Relaxed structures from a DFT study of one Ne atom in fluorosilicate glass (SiOF) with 7% F (modelled as Si36F8O68)

They can include metastable forms, forms that only their symmetry keeps from distorting, and reference structures, such as a clean host or a free molecule. Many lattices were held, and may come from another functional. Learned potentials proposed many of the starting structures, and made any amorphous part.

A cell of the film with one added Ne (8 F, 1 Ne, 68 O and 36 Si atoms), relaxed in r2SCAN+rVV10:
113
Lattice="12.0532 0.0236 -0.2607 0.0233 12.0602 -0.1696 -0.2632 -0.1715 11.6149" pbc="T T T"
Si 4.091 11.296 -0.08
O 3.229 7.328 0.035
O 10.881 2.611 0.106
O 8.931 0.878 0.444
O 11.066 8.545 0.426
O 5.586 11.064 0.521
O 7.077 7.193 0.622
O 3.494 2.579 0.9
O 3.137 0.021 1.15
Si 4.65 3.713 1.074
Si 9.867 1.958 1.201
O 3.958 5.133 1.27
Si 3.338 6.598 1.462
Si 2.925 1.43 1.897
O 8.867 3.041 1.855
O 1.838 6.564 2.035
Si 7.845 7.072 2.041
Si 10.654 8.453 1.982
Si 6.065 11.258 2.043
O 9.092 8.088 2.114
O 1.371 1.627 2.232
O 8.387 5.564 2.209
F 7.43 10.498 2.25
O 10.791 1.287 2.327
O 5.513 3.301 2.396
O 4.289 7.361 2.533
O 6.258 0.756 2.566
O 10.968 9.897 2.642
O 11.528 7.288 2.693
Si 8.875 4.233 2.943
O 4.899 10.627 2.949
O 6.811 7.367 3.245
Si 0.19 1.345 3.294
O 3.819 1.499 3.271
Si 5.388 1.937 3.27
Si 0.906 6.622 3.339
O 10.371 4.385 3.506
Si 5.299 7.348 3.798
O 0.415 11.953 3.797
O 0.781 5.105 3.874
Si 11.477 10.746 3.918
O 7.919 3.879 4.202
O 2.691 9.829 4.224
Si 11.759 4.121 4.264
Si 4.284 10.082 4.32
O 0.175 2.561 4.365
O 1.585 7.494 4.518
O 6.005 2.172 4.746
O 5.012 8.68 4.673
O 10.194 11.37 4.673
O 5.059 6.095 4.81
O 8.576 1.422 4.929
Si 7.512 2.627 5.12
Ne 9.234 8.159 5.082
Si 1.662 8.976 5.157
O 0.236 9.725 5.152
F 7.373 10.125 5.516
O 4.544 11.166 5.478
Si 9.564 0.46 5.775
O 11.615 4.484 5.835
F 11.427 7.073 6.095
F 10.725 1.347 6.38
Si 4.799 5.9 6.397
F 7.53 3.033 6.646
O 3.708 4.702 6.648
O 2.167 8.875 6.685
O 8.798 11.845 6.834
Si 7.612 10.763 6.95
Si -0.123 5.719 7.052
O 4.193 7.232 7.063
Si 4.712 11.202 7.076
O 6.171 5.548 7.157
O 1.458 5.903 7.328
O 6.267 11.53 7.403
Si 3.393 8.487 7.663
O 4.386 9.765 7.74
O 3.723 0.294 7.82
Si 2.566 4.818 7.785
O 8.02 9.575 7.962
O 1.762 3.456 8.114
O 8.536 5.527 8.214
O 11.175 5.544 8.182
Si 6.961 5.332 8.544
F 3.3 5.286 9.116
Si 9.87 5.532 9.117
O 11.712 2.465 9.246
O 6.648 3.872 9.153
O 2.895 8.14 9.156
Si 3.588 0.979 9.274
O 4.507 2.309 9.301
Si 1.233 2.737 9.468
Si 8.419 9.78 9.528
O 2.05 1.362 9.603
O 9.259 1.608 9.65
O 6.583 6.425 9.664
O 9.989 9.457 9.759
O 8.063 11.316 9.845
O 9.869 4.197 10.007
Si 10.379 2.677 10.133
Si 5.839 2.83 10.065
O 9.927 6.82 10.093
F 0.127 8.086 10.141
O 4.063 -0.09 10.366
O 6.749 1.539 10.409
Si 8.16 0.771 10.516
Si 10.712 8.188 10.457
O 7.611 8.762 10.464
O 5.088 8.273 10.639
F 1.537 3.721 10.677
Si 3.481 8.301 10.653
Si 6.534 7.601 10.756
O 3.057 9.751 11.226
O 5.375 3.571 11.423

A cell of the film with one added Ne (8 F, 1 Ne, 68 O and 36 Si atoms), relaxed in r2SCAN+rVV10:
113
Lattice="12.0532 0.0236 -0.2607 0.0233 12.0602 -0.1696 -0.2632 -0.1715 11.6149" pbc="T T T"
O 5.682 3.704 -0.171
Si 3.941 11.27 -0.094
O 10.884 2.619 0.068
O 3.255 7.223 0.082
O 8.987 0.84 0.416
O 11.084 8.565 0.493
O 5.454 11.132 0.475
O 7.133 7.193 0.648
O 3.539 2.569 0.944
O 2.993 0.039 1.107
Si 4.739 3.651 1.125
Si 9.913 1.928 1.176
O 4.104 5.089 1.399
Si 3.415 6.535 1.53
Si 2.952 1.422 1.93
O 8.886 2.962 1.868
Si 5.954 11.116 1.995
O 1.934 6.46 2.145
Si 7.893 7.021 2.062
Si 10.702 8.425 2.056
F 7.17 10.114 2.084
O 8.405 5.495 2.153
O 9.153 8.014 2.196
O 10.88 1.278 2.274
O 1.441 1.714 2.365
O 5.645 3.137 2.382
O 4.354 7.377 2.548
O 6.341 0.544 2.635
O 11.617 7.266 2.721
O 10.968 9.866 2.745
Ne 8.88 11.75 2.683
Si 8.894 4.185 2.92
O 4.742 10.559 2.887
Si 0.22 1.336 3.341
O 3.919 1.385 3.254
Si 5.499 1.785 3.272
O 6.873 7.269 3.285
Si 0.962 6.561 3.418
O 10.396 4.365 3.458
Si 5.36 7.328 3.818
O 0.458 11.923 3.801
O 0.794 5.051 3.967
Si 11.527 10.732 3.991
O 7.95 3.863 4.197
Si 11.726 4.084 4.307
O 2.71 9.748 4.339
Si 4.293 10.034 4.33
O 0.108 2.508 4.459
O 1.608 7.429 4.619
O 6.123 2.054 4.741
O 5.115 8.682 4.671
O 5.059 6.09 4.83
O 10.318 11.405 4.819
O 8.742 1.491 5.032
Si 7.586 2.618 5.143
O 0.263 9.692 5.217
Si 1.666 8.912 5.257
O 4.613 11.149 5.444
F 7.501 10.142 5.489
Si 9.67 0.495 5.906
O 11.493 4.473 5.862
F 11.306 7.065 6.046
Si 4.759 5.901 6.408
F 10.817 1.342 6.585
O 3.625 4.738 6.613
F 7.525 3.076 6.652
Si 11.819 5.758 6.782
O 2.116 8.837 6.802
Si 7.675 10.749 6.945
O 8.828 11.87 6.904
Si 4.75 11.187 7.048
O 4.177 7.246 7.066
O 6.101 5.515 7.203
O 1.351 5.918 7.301
O 6.306 11.476 7.391
Si 2.478 4.848 7.744
Si 3.394 8.483 7.722
O 4.373 9.772 7.732
O 3.781 0.309 7.759
O 8.086 9.547 7.938
O 1.702 3.471 8.058
O 11.075 5.609 8.183
O 8.439 5.62 8.313
Si 6.873 5.323 8.602
F 3.206 5.312 9.079
Si 3.546 0.934 9.228
O 11.682 2.486 9.205
O 6.622 3.829 9.161
Si 9.804 5.552 9.163
O 2.952 8.117 9.226
O 4.484 2.242 9.372
Si 1.205 2.723 9.405
O 2 1.334 9.473
Si 8.435 9.728 9.517
O 9.259 1.565 9.622
O 6.404 6.38 9.731
O 9.996 9.404 9.798
O 8.07 11.26 9.851
O 9.798 4.166 9.967
Si 10.353 2.664 10.096
Si 5.84 2.773 10.084
O 3.903 11.845 10.12
O 9.931 6.777 10.213
F 0.133 8.032 10.211
O 6.759 1.482 10.408
O 7.592 8.692 10.396
Si 8.177 0.721 10.502
Si 10.72 8.156 10.532
F 1.563 3.655 10.64
Si 3.471 8.257 10.748
Si 6.501 7.582 10.798
O 5.079 8.317 10.795
O 2.954 9.675 11.335

A cell of the film with one added Ne (8 F, 1 Ne, 68 O and 36 Si atoms), relaxed in r2SCAN+rVV10:
113
Lattice="11.7977 -0.0413 0.3888 -0.0411 11.6705 -0.2597 0.3926 -0.262 12.277" pbc="T T T"
Si 7.217 6.913 0.233
O 0.205 0.326 0.267
Si 2.583 4.044 0.337
O 3.956 4.941 0.36
Si 5.696 9.428 0.377
O 2.967 2.507 0.71
O 9.677 4.197 0.881
O 6.221 7.995 0.875
O 6.67 10.576 0.948
O 4.213 9.611 0.954
Si 6.503 0.5 1.129
Si 2.69 9.139 1.053
O 4.92 0.789 1.241
O 9.574 0.902 1.221
O 1.503 4.574 1.408
O 8.136 6.316 1.4
O 1.824 10.463 1.372
Si 0.379 11.15 1.359
Si 3.964 1.926 1.837
Si 8.657 4.896 1.922
O 11.015 9.991 1.925
F 10.581 7.464 1.963
O 7.325 3.972 2.057
O 2.492 8.036 2.209
O 7.302 1.158 2.38
O 4.881 3.133 2.393
Si 8.896 1.125 2.651
F 0.309 0.482 2.843
Si 10.736 8.732 2.898
Si 6.04 4.022 3.022
Si 1.231 4.589 3.012
O 3.121 1.377 3.109
F 5.546 5.522 3.123
O 9.441 2.414 3.403
O 9.355 5.007 3.38
O 1.183 6.116 3.498
Si 1.588 7.669 3.488
O 0.22 8.546 3.462
F 9.233 -0.086 3.608
O 2.415 3.817 3.801
O 11.648 3.805 3.771
O 9.418 8.898 3.795
Si 10.073 3.728 4.087
Si 2.779 2.343 4.373
O 6.383 3.502 4.513
O 2.401 8.027 4.827
O 7.607 10.317 5.112
O 6.314 0.974 5.226
O 1.543 1.772 5.196
Si 8.807 9.254 5.242
O 4.079 2.441 5.332
Si 5.679 2.437 5.499
O 9.769 3.664 5.664
F 5.131 10.489 5.772
Si 6.505 11.268 5.784
O 0.274 11.355 5.843
F 8.214 7.922 5.856
O 9.932 9.79 6.261
Si 2.026 8.276 6.37
Si 0.746 1.2 6.458
O 0.487 8.77 6.465
Si 11.369 10.05 6.95
F 5.975 2.864 6.991
Ne 7.345 5.432 7.023
O 3.01 9.399 6.966
Si 9.897 2.932 7.099
O 11.267 2.087 7.152
O 2.198 6.897 7.192
O 8.672 1.91 7.37
O 6.925 -0.039 7.56
O 1.686 1.235 7.758
O 9.878 4.066 8.236
Si 3.713 9.911 8.318
Si 7.913 0.915 8.401
Si 1.685 6.044 8.458
O 5.221 9.329 8.506
O 11.191 10.415 8.516
O 3.778 -0.153 8.605
O 2.556 4.686 8.557
O 11.928 5.666 8.651
Si 2.748 1.039 8.933
O 8.973 -0.015 9.175
O 3.587 2.378 9.196
Si 10.489 5.198 9.202
O 9.509 6.485 9.192
O 7.095 7.618 9.293
O 7.068 1.713 9.521
Si 9.943 10.571 9.529
O 2.829 9.363 9.578
Si 3.34 3.885 9.712
Si 5.754 8.408 9.729
O 9.245 9.123 9.656
O 1.911 6.881 9.83
Si 8.625 7.652 9.868
O 4.772 4.576 10.062
F 1.933 0.67 10.241
O 4.501 7.454 10.187
Si 2.955 7.967 10.398
O 10.698 4.543 10.675
O 10.47 11.134 10.942
O 6.107 9.311 11.034
Si 7.333 2.107 11.062
O 8.711 2.934 11.131
O 2.438 3.843 11.083
Si 5.514 4.503 11.51
O 8.592 7.367 11.456
O 11.142 2.048 11.634
O 6.127 3.008 11.634
Si 10.178 3.362 11.646
O 6.713 5.552 11.719
O 2.604 8.203 11.943
O 7.436 0.785 11.985
Si 11.018 0.554 12.271

A cell of the film with one added Ne (8 F, 1 Ne, 68 O and 36 Si atoms), relaxed in r2SCAN+rVV10:
113
Lattice="11.7977 -0.0413 0.3888 -0.0411 11.6705 -0.2597 0.3926 -0.262 12.277" pbc="T T T"
Si 7.218 6.91 0.232
O 0.206 0.324 0.268
Si 2.581 4.04 0.338
O 3.955 4.938 0.361
Si 5.698 9.425 0.377
O 2.966 2.503 0.712
O 9.686 4.195 0.88
O 6.224 7.992 0.874
O 6.671 10.574 0.948
O 4.215 9.607 0.952
Si 6.504 0.497 1.131
Si 2.692 9.136 1.053
O 4.92 0.787 1.242
O 9.573 0.899 1.22
O 1.501 4.57 1.409
O 8.139 6.312 1.397
O 1.826 10.461 1.37
Si 0.382 11.148 1.359
Si 3.966 1.924 1.839
Si 8.662 4.892 1.92
O 11.017 9.991 1.928
F 10.58 7.464 1.964
O 7.33 3.968 2.051
O 2.494 8.035 2.211
O 7.302 1.155 2.382
O 4.883 3.134 2.388
Si 8.897 1.123 2.651
F 0.315 0.482 2.843
Si 10.736 8.732 2.899
Si 6.044 4.023 3.015
Si 1.232 4.587 3.013
O 3.128 1.377 3.114
F 5.551 5.524 3.11
O 9.443 2.412 3.401
O 9.357 5.005 3.379
O 1.183 6.114 3.496
Si 1.589 7.668 3.488
O 0.221 8.544 3.463
F 9.236 -0.088 3.609
O 2.416 3.816 3.803
O 11.649 3.802 3.774
Ne 5.476 8.345 3.802
O 9.417 8.898 3.795
Si 10.074 3.725 4.087
Si 2.784 2.344 4.377
O 6.386 3.507 4.507
O 2.402 8.023 4.828
O 7.609 10.325 5.114
O 6.321 0.984 5.233
O 1.55 1.769 5.202
Si 8.804 9.255 5.241
O 4.084 2.448 5.336
Si 5.685 2.447 5.5
O 9.768 3.66 5.663
F 5.13 10.501 5.772
Si 6.507 11.275 5.787
O 0.274 11.352 5.843
F 8.202 7.925 5.851
O 9.932 9.785 6.261
Si 2.027 8.273 6.371
Si 0.748 1.197 6.46
O 0.488 8.768 6.465
Si 11.369 10.047 6.95
F 5.986 2.886 6.987
O 3.012 9.397 6.965
O 11.269 2.085 7.15
Si 9.899 2.929 7.098
O 2.2 6.895 7.193
O 8.675 1.906 7.371
O 6.924 -0.039 7.565
O 1.683 1.23 7.764
O 9.877 4.066 8.233
Si 3.714 9.908 8.319
Si 7.915 0.914 8.404
Si 1.686 6.041 8.459
O 5.222 9.328 8.507
O 11.191 10.411 8.516
O 3.778 -0.155 8.607
O 2.555 4.683 8.557
O 11.929 5.664 8.65
Si 2.748 1.035 8.936
O 8.975 -0.015 9.178
O 3.587 2.375 9.196
Si 10.49 5.195 9.2
O 9.51 6.483 9.191
O 7.095 7.612 9.291
O 7.07 1.713 9.524
Si 9.943 10.568 9.53
O 2.829 9.36 9.578
Si 3.339 3.882 9.713
Si 5.755 8.405 9.729
O 9.243 9.12 9.654
O 1.912 6.877 9.83
Si 8.625 7.649 9.866
O 4.77 4.573 10.063
F 1.936 0.667 10.246
O 4.502 7.451 10.188
Si 2.956 7.963 10.398
O 10.7 4.539 10.672
O 10.471 11.127 10.944
O 6.112 9.308 11.034
Si 7.333 2.106 11.065
O 8.71 2.936 11.136
O 2.437 3.838 11.084
Si 5.512 4.501 11.511
O 8.592 7.363 11.455
O 11.14 2.042 11.631
O 6.125 3.006 11.636
Si 10.18 3.359 11.645
O 6.711 5.549 11.72
O 2.603 8.199 11.944
O 7.437 0.784 11.988
Si 11.018 0.55 12.271

A cell of the film with one added Ne (8 F, 1 Ne, 68 O and 36 Si atoms), relaxed in r2SCAN+rVV10:
113
Lattice="11.7977 -0.0413 0.3888 -0.0411 11.6705 -0.2597 0.3926 -0.262 12.277" pbc="T T T"
Si 7.226 6.912 0.227
O 0.213 0.326 0.261
Si 2.59 4.041 0.334
O 3.963 4.94 0.356
Si 5.705 9.423 0.371
O 2.975 2.505 0.712
O 9.692 4.193 0.874
O 6.233 7.993 0.874
O 4.221 9.605 0.945
O 6.676 10.573 0.941
Si 2.697 9.134 1.043
Si 6.51 0.497 1.128
O 4.927 0.789 1.245
O 9.581 0.905 1.211
O 1.51 4.573 1.404
O 8.149 6.312 1.388
O 1.833 10.46 1.36
Si 0.389 11.148 1.351
Si 3.974 1.928 1.84
Si 8.67 4.892 1.914
O 11.024 9.991 1.919
O 7.337 3.969 2.048
F 10.589 7.464 1.962
O 2.496 8.033 2.2
O 7.312 1.151 2.379
O 4.891 3.139 2.387
Si 8.907 1.124 2.644
F 0.326 0.48 2.837
Si 10.743 8.735 2.894
Si 6.053 4.027 3.013
Si 1.237 4.59 3.008
O 3.137 1.383 3.117
F 5.563 5.529 3.108
O 9.45 2.414 3.396
O 9.367 5.006 3.372
O 1.182 6.117 3.49
Si 1.593 7.67 3.481
O 0.228 8.551 3.458
F 9.254 -0.086 3.598
O 2.422 3.824 3.801
O 11.657 3.801 3.768
O 9.424 8.902 3.79
Si 10.082 3.726 4.081
Si 2.791 2.352 4.378
O 6.395 3.514 4.506
O 2.411 8.022 4.819
O 7.621 10.339 5.104
O 6.322 0.992 5.233
O 1.557 1.778 5.202
Si 8.812 9.264 5.235
O 4.09 2.461 5.338
Si 5.69 2.458 5.501
O 9.775 3.661 5.657
F 8.203 7.938 5.848
F 5.142 10.498 5.76
Si 6.514 11.281 5.781
O 0.283 11.356 5.838
O 9.942 9.789 6.255
Si 2.036 8.271 6.362
Si 0.753 1.202 6.458
O 0.499 8.771 6.456
Si 11.379 10.049 6.943
F 5.993 2.898 6.988
O 3.025 9.391 6.957
O 11.272 2.086 7.148
Si 9.902 2.931 7.093
Ne 5.101 5.95 7.211
O 2.201 6.89 7.182
O 8.677 1.91 7.365
O 6.929 -0.038 7.561
O 1.686 1.233 7.764
O 9.879 4.069 8.228
Si 3.723 9.907 8.31
Si 7.921 0.915 8.399
Si 1.691 6.039 8.45
O 5.232 9.329 8.5
O 11.2 10.411 8.51
O 3.785 -0.156 8.593
O 2.559 4.68 8.554
O 11.934 5.66 8.642
Si 2.757 1.035 8.93
O 8.984 -0.012 9.169
O 3.597 2.374 9.19
Si 10.495 5.196 9.194
O 9.519 6.486 9.187
O 7.104 7.612 9.283
O 7.075 1.711 9.52
Si 9.952 10.57 9.523
O 9.249 9.124 9.648
O 2.838 9.361 9.57
Si 3.348 3.881 9.708
Si 5.763 8.401 9.721
O 1.918 6.879 9.819
Si 8.633 7.652 9.861
O 4.778 4.573 10.058
F 1.951 0.663 10.242
O 4.508 7.448 10.176
Si 2.963 7.963 10.387
O 10.705 4.541 10.667
O 10.479 11.131 10.936
O 6.117 9.302 11.028
Si 7.34 2.106 11.061
O 8.719 2.932 11.128
O 2.446 3.837 11.079
O 8.598 7.368 11.45
Si 5.521 4.503 11.506
O 11.151 2.045 11.622
O 6.135 3.008 11.633
Si 10.188 3.359 11.638
O 6.719 5.552 11.712
O 2.612 8.197 11.933
O 7.441 0.785 11.985
Si 11.027 0.553 12.263

A cell of the film with one added Ne (8 F, 1 Ne, 68 O and 36 Si atoms), relaxed in r2SCAN+rVV10:
113
Lattice="11.7977 -0.0413 0.3888 -0.0411 11.6705 -0.2597 0.3926 -0.262 12.277" pbc="T T T"
Si 7.214 6.912 0.233
O 0.201 0.322 0.266
Si 2.578 4.039 0.335
O 3.95 4.938 0.358
Si 5.698 9.427 0.375
O 2.963 2.503 0.71
O 9.685 4.197 0.882
O 6.222 7.995 0.878
O 4.213 9.61 0.946
O 6.671 10.576 0.947
Si 2.691 9.135 1.049
Si 6.503 0.5 1.13
O 4.919 0.788 1.24
O 9.571 0.904 1.222
O 1.497 4.568 1.406
O 8.138 6.314 1.395
O 1.823 10.458 1.363
Si 0.379 11.147 1.357
Si 3.963 1.925 1.837
Si 8.659 4.894 1.92
O 11.013 9.991 1.93
O 7.327 3.969 2.049
F 10.578 7.465 1.966
O 2.494 8.037 2.21
O 7.3 1.156 2.383
O 4.881 3.135 2.386
Si 8.894 1.125 2.653
F 0.316 0.481 2.841
Si 10.735 8.732 2.902
Si 6.042 4.022 3.013
Si 1.229 4.586 3.01
O 3.126 1.376 3.112
F 5.55 5.523 3.111
O 9.438 2.414 3.405
O 9.353 5.007 3.379
O 1.182 6.114 3.493
Si 1.589 7.667 3.487
O 0.221 8.545 3.463
F 9.234 -0.087 3.609
O 2.413 3.815 3.8
O 11.646 3.804 3.772
O 9.419 8.899 3.801
Si 10.071 3.728 4.088
Si 2.782 2.343 4.375
O 6.385 3.505 4.505
O 2.401 8.022 4.827
O 7.61 10.323 5.117
O 6.318 0.981 5.232
O 1.549 1.769 5.201
Si 8.807 9.255 5.247
O 4.083 2.447 5.333
Si 5.683 2.445 5.498
O 9.768 3.665 5.664
F 5.132 10.496 5.772
Si 6.507 11.274 5.788
O 0.275 11.352 5.848
F 8.209 7.925 5.859
O 9.933 9.787 6.267
Si 2.027 8.27 6.37
Si 0.747 1.198 6.462
O 0.489 8.766 6.468
F 5.984 2.885 6.986
O 3.013 9.393 6.965
Si 11.371 10.047 6.955
Si 9.899 2.933 7.099
O 11.268 2.087 7.15
O 2.201 6.89 7.19
O 8.673 1.911 7.37
O 6.923 -0.036 7.566
O 1.683 1.233 7.765
O 9.878 4.069 8.235
Si 3.713 9.904 8.319
Si 7.915 0.918 8.403
O 2.555 4.672 8.549
Si 1.691 6.034 8.455
O 5.222 9.328 8.506
O 11.193 10.409 8.521
O 3.775 -0.159 8.607
O 11.931 5.664 8.652
Si 2.747 1.032 8.937
O 8.977 -0.01 9.173
O 3.59 2.369 9.199
Si 10.492 5.199 9.202
O 9.515 6.488 9.193
O 7.096 7.611 9.286
O 7.071 1.716 9.524
Si 9.941 10.57 9.53
O 2.829 9.352 9.577
Si 3.339 3.877 9.71
Si 5.759 8.405 9.727
O 9.233 9.126 9.65
O 1.928 6.862 9.828
Si 8.624 7.652 9.865
O 4.768 4.573 10.062
F 1.934 0.664 10.246
O 4.509 7.449 10.19
Si 2.962 7.956 10.397
O 10.7 4.542 10.675
O 10.463 11.132 10.945
O 6.117 9.308 11.032
Si 7.332 2.11 11.065
O 8.709 2.941 11.136
O 2.434 3.836 11.08
Si 5.509 4.502 11.51
O 8.585 7.366 11.453
Ne 11.472 8.206 11.492
O 11.139 2.045 11.631
O 6.124 3.008 11.636
Si 10.179 3.362 11.646
O 6.707 5.552 11.721
O 2.607 8.191 11.942
O 7.437 0.788 11.988
Si 11.014 0.553 12.271

A cell of the film with one added Ne (8 F, 1 Ne, 68 O and 36 Si atoms), relaxed in r2SCAN+rVV10:
113
Lattice="11.7977 -0.0413 0.3888 -0.0411 11.6705 -0.2597 0.3926 -0.262 12.277" pbc="T T T"
Si 7.227 6.916 0.229
O 0.222 0.311 0.252
Si 2.593 4.033 0.327
O 3.963 4.935 0.354
Si 5.721 9.439 0.381
O 2.978 2.497 0.706
O 9.684 4.186 0.881
O 6.234 7.999 0.873
O 6.707 10.58 0.946
O 4.245 9.635 0.973
Si 6.532 0.503 1.125
Si 2.722 9.167 1.082
O 4.947 0.788 1.222
O 9.594 0.88 1.224
O 1.503 4.569 1.383
O 8.151 6.314 1.39
O 1.853 10.491 1.394
Si 0.4 11.16 1.359
Si 3.984 1.915 1.825
Si 8.666 4.893 1.92
O 11.049 9.99 1.94
F 10.603 7.465 1.967
O 7.332 3.974 2.054
O 2.53 8.069 2.243
O 7.323 1.16 2.382
O 4.894 3.127 2.381
Si 8.917 1.121 2.652
F 0.313 0.513 2.825
Si 10.762 8.729 2.906
Si 6.045 4.02 3.016
Si 1.249 4.584 2.988
O 3.152 1.35 3.097
F 5.546 5.519 3.117
O 9.463 2.415 3.392
O 9.362 5.007 3.378
O 1.23 6.11 3.479
Si 1.616 7.668 3.504
O 0.239 8.532 3.477
F 9.253 -0.084 3.619
O 2.433 3.791 3.755
O 11.661 3.817 3.758
O 9.439 8.899 3.796
Si 10.089 3.729 4.08
Si 2.791 2.325 4.349
O 6.385 3.5 4.508
O 2.412 8.007 4.858
O 7.618 10.319 5.105
O 6.317 0.972 5.22
O 1.545 1.758 5.161
Si 8.818 9.255 5.238
O 4.08 2.436 5.324
Si 5.681 2.434 5.492
O 9.79 3.653 5.658
F 8.221 7.923 5.849
F 5.143 10.484 5.771
O 0.308 11.323 5.818
Si 6.515 11.268 5.778
Ne 0.893 4.549 6.006
O 9.939 9.791 6.263
Si 0.763 1.174 6.428
Si 2.032 8.283 6.396
O 0.484 8.751 6.477
Si 11.38 10.042 6.945
F 5.977 2.866 6.983
O 2.998 9.432 6.976
O 11.268 2.035 7.128
Si 9.923 2.919 7.093
O 2.228 6.93 7.251
O 8.68 1.924 7.383
O 6.937 -0.036 7.553
O 1.716 1.226 7.718
O 9.954 4.061 8.222
Si 3.713 9.918 8.333
Si 7.922 0.914 8.401
Si 1.697 6.071 8.505
O 5.22 9.333 8.512
O 11.206 10.434 8.505
O 3.79 -0.146 8.631
O 2.546 4.698 8.568
O 11.932 5.74 8.708
Si 2.755 1.049 8.916
O 8.978 -0.021 9.172
O 3.595 2.389 9.168
Si 10.504 5.202 9.213
O 9.481 6.455 9.192
O 7.1 7.63 9.291
O 7.071 1.706 9.521
Si 9.955 10.567 9.52
O 9.274 9.109 9.633
O 2.834 9.362 9.592
Si 3.348 3.888 9.705
Si 5.765 8.422 9.738
O 1.94 6.875 9.89
Si 8.631 7.649 9.862
O 4.778 4.581 10.057
F 1.914 0.704 10.214
O 4.521 7.467 10.216
Si 2.977 7.978 10.432
O 10.714 4.538 10.681
O 10.476 11.122 10.938
O 6.125 9.33 11.038
Si 7.344 2.11 11.057
O 8.719 2.945 11.115
O 2.449 3.826 11.074
Si 5.522 4.505 11.505
O 8.599 7.377 11.453
O 11.141 2.036 11.632
O 6.137 3.01 11.628
Si 10.186 3.355 11.645
O 6.719 5.556 11.716
O 7.468 0.795 11.986
O 2.63 8.229 11.975
Si 11.029 0.541 12.266

A cell of the film with one added Ne (8 F, 1 Ne, 68 O and 36 Si atoms), relaxed in r2SCAN+rVV10:
113
Lattice="11.7977 -0.0413 0.3888 -0.0411 11.6705 -0.2597 0.3926 -0.262 12.277" pbc="T T T"
Si 7.195 6.906 0.234
O 0.191 0.311 0.266
Si 2.564 4.034 0.335
O 3.936 4.933 0.356
Si 5.679 9.422 0.377
O 2.949 2.495 0.701
O 9.664 4.189 0.874
O 6.2 7.989 0.878
O 6.659 10.57 0.938
O 4.2 9.613 0.959
Si 6.492 0.494 1.124
Si 2.678 9.136 1.064
O 4.908 0.783 1.232
O 9.56 0.876 1.227
O 1.489 4.561 1.411
O 8.117 6.306 1.397
O 1.808 10.457 1.381
Si 0.363 11.142 1.363
Si 3.949 1.917 1.828
Si 8.641 4.885 1.916
O 11.001 9.983 1.936
O 7.311 3.958 2.044
F 10.562 7.456 1.967
O 2.488 8.036 2.224
O 7.287 1.148 2.38
O 4.862 3.128 2.382
Si 8.881 1.113 2.655
F 0.289 0.483 2.841
Si 10.722 8.722 2.905
Si 6.026 4.012 3.008
Si 1.222 4.579 3.016
O 3.109 1.365 3.1
F 5.537 5.514 3.108
O 9.432 2.407 3.393
O 9.338 4.997 3.375
O 1.186 6.105 3.502
Si 1.58 7.661 3.498
O 0.207 8.53 3.466
F 9.213 -0.091 3.623
O 2.402 3.802 3.805
O 11.635 3.804 3.777
O 9.405 8.888 3.803
Si 10.058 3.72 4.084
Si 2.768 2.326 4.369
O 6.371 3.491 4.498
O 2.386 8.021 4.842
O 7.575 10.298 5.109
O 6.314 0.972 5.23
O 1.532 1.748 5.189
Si 8.777 9.237 5.244
O 4.069 2.421 5.327
Si 5.67 2.433 5.492
O 9.75 3.649 5.659
F 8.178 7.902 5.845
F 5.103 10.503 5.777
Si 6.488 11.262 5.786
O 0.225 11.35 5.832
Ne 4.43 5.541 5.881
O 9.892 9.772 6.276
Si 2.001 8.283 6.38
Si 0.727 1.186 6.451
O 0.458 8.767 6.457
Si 11.335 10.042 6.949
F 5.967 2.88 6.979
O 2.973 9.419 6.973
Si 9.886 2.924 7.097
O 11.264 2.092 7.153
O 2.177 6.917 7.22
O 8.667 1.896 7.373
O 6.916 -0.052 7.561
O 1.676 1.197 7.744
O 9.859 4.064 8.229
Si 3.688 9.905 8.33
Si 7.901 0.905 8.403
Si 1.661 6.047 8.471
O 5.193 9.314 8.506
O 11.171 10.407 8.517
O 3.767 -0.159 8.638
O 2.534 4.689 8.557
O 11.906 5.669 8.652
Si 2.726 1.03 8.935
O 8.956 -0.02 9.185
O 3.556 2.377 9.186
Si 10.47 5.19 9.201
O 9.483 6.471 9.199
O 7.072 7.605 9.293
O 7.05 1.706 9.517
Si 9.924 10.559 9.533
O 2.805 9.348 9.587
Si 3.317 3.882 9.71
Si 5.73 8.394 9.729
O 9.223 9.112 9.651
O 1.885 6.867 9.853
Si 8.602 7.642 9.869
O 4.751 4.568 10.06
F 1.898 0.677 10.238
O 4.479 7.439 10.193
Si 2.934 7.954 10.41
O 10.69 4.526 10.669
O 10.453 11.113 10.947
O 6.084 9.3 11.033
Si 7.317 2.102 11.057
O 8.694 2.934 11.121
O 2.417 3.839 11.082
Si 5.494 4.495 11.507
O 8.568 7.365 11.459
O 11.116 2.03 11.635
O 6.11 3.001 11.63
Si 10.162 3.35 11.641
O 6.691 5.547 11.717
O 7.428 0.783 11.983
O 2.592 8.194 11.957
Si 11 0.536 12.274
